Relaxed structures: Ba4Hf3RuO12

In Ba4Hf3RuO12, every Ba atom was replaced by Ca, Sr or Pb. Each began in the structure of Ba4Hf3RuO12, and the atoms and the lattice relaxed within its symmetry.

Ca4Hf3RuO12 (P4/mmm), spin-polarized, unstable to distortion according to a learned potential, relaxed in PBEsol (VASP):
{"group": "P4/mmm", "cell": {"a": 4.018, "c": 16.059}, "sites": [["Ca", "2h", 0.5, 0.5, 0.1274], ["Ca", "2h", 0.5, 0.5, 0.3825], ["Hf", "1a", 0, 0, 0], ["Hf", "2g", 0, 0, 0.2533], ["O", "2e", 0, 0.5, 0.5], ["O", "2f", 0, 0.5, 0], ["O", "2g", 0, 0, 0.127], ["O", "2g", 0, 0, 0.3796], ["O", "4i", 0, 0.5, 0.2528], ["Ru", "1b", 0, 0, 0.5]]}

Sr4Hf3RuO12 (P4/mmm), spin-polarized, unstable to distortion according to a learned potential, relaxed in PBEsol (VASP) (doubtful):
{"group": "P4/mmm", "cell": {"a": 4.052, "c": 16.206}, "sites": [["Hf", "1a", 0, 0, 0], ["Hf", "2g", 0, 0, 0.2534], ["O", "2e", 0, 0.5, 0.5], ["O", "2f", 0, 0.5, 0], ["O", "2g", 0, 0, 0.1269], ["O", "2g", 0, 0, 0.3793], ["O", "4i", 0, 0.5, 0.2529], ["Ru", "1b", 0, 0, 0.5], ["Sr", "2h", 0.5, 0.5, 0.1271], ["Sr", "2h", 0.5, 0.5, 0.3813]]}

Pb4Hf3RuO12 (P4/mmm), unstable to distortion according to a learned potential, relaxed in PBEsol (VASP):
{"group": "P4/mmm", "cell": {"a": 4.063, "c": 16.26}, "sites": [["Hf", "1a", 0, 0, 0], ["Hf", "2g", 0, 0, 0.2535], ["O", "2e", 0, 0.5, 0.5], ["O", "2f", 0, 0.5, 0], ["O", "2g", 0, 0, 0.127], ["O", "2g", 0, 0, 0.3799], ["O", "4i", 0, 0.5, 0.2529], ["Pb", "2h", 0.5, 0.5, 0.1271], ["Pb", "2h", 0.5, 0.5, 0.3808], ["Ru", "1b", 0, 0, 0.5]]}

Sr4Hf3RuO12 (P4/mmm), held on the lattice of Ba4Hf3RuO12, spin-polarized, relaxed in r2SCAN (VASP):
{"group": "P4/mmm", "cell": {"a": 4.134, "c": 16.483}, "sites": [["Hf", "1a", 0, 0, 0], ["Hf", "2g", 0, 0, 0.2529], ["O", "2e", 0, 0.5, 0.5], ["O", "2f", 0, 0.5, 0], ["O", "2g", 0, 0, 0.1268], ["O", "2g", 0, 0, 0.3797], ["O", "4i", 0, 0.5, 0.2527], ["Ru", "1b", 0, 0, 0.5], ["Sr", "2h", 0.5, 0.5, 0.1273], ["Sr", "2h", 0.5, 0.5, 0.383]]}

Sr4Hf3RuO12 (P4/mmm), held on the lattice of Ba4Hf3RuO12, spin-polarized, relaxed in PBEsol (VASP) (doubtful):
{"group": "P4/mmm", "cell": {"a": 4.105, "c": 16.419}, "sites": [["Hf", "1a", 0, 0, 0], ["Hf", "2g", 0, 0, 0.2533], ["O", "2e", 0, 0.5, 0.5], ["O", "2f", 0, 0.5, 0], ["O", "2g", 0, 0, 0.1269], ["O", "2g", 0, 0, 0.3794], ["O", "4i", 0, 0.5, 0.253], ["Ru", "1b", 0, 0, 0.5], ["Sr", "2h", 0.5, 0.5, 0.1272], ["Sr", "2h", 0.5, 0.5, 0.3819]]}
